Relaxed crystal structures

Sn3(PO4)2 (P21/c), relaxed in r2SCAN:
{"group": "P2_1/c", "cell": {"a": 11.161, "b": 4.864, "c": 16.607, "beta": 93.48}, "sites": [["Sn", "4e", 0.0242, 0.2188, 0.3654], ["Sn", "4e", 0.3021, 0.7535, 0.7849], ["Sn", "4e", 0.3563, 0.1278, 0.5368], ["P", "4e", 0.1493, 0.694, 0.4753], ["P", "4e", 0.4775, 0.2197, 0.8515], ["O", "4e", 0.0529, 0.6722, 0.9178], ["O", "4e", 0.1241, 0.7353, 0.5644], ["O", "4e", 0.1505, 0.1165, 0.9542], ["O", "4e", 0.2751, 0.6872, 0.9623], ["O", "4e", 0.3713, 0.1473, 0.3031], ["O", "4e", 0.4, 0.7053, 0.179], ["O", "4e", 0.4556, 0.5917, 0.3513], ["O", "4e", 0.4858, 0.1703, 0.4403]]}
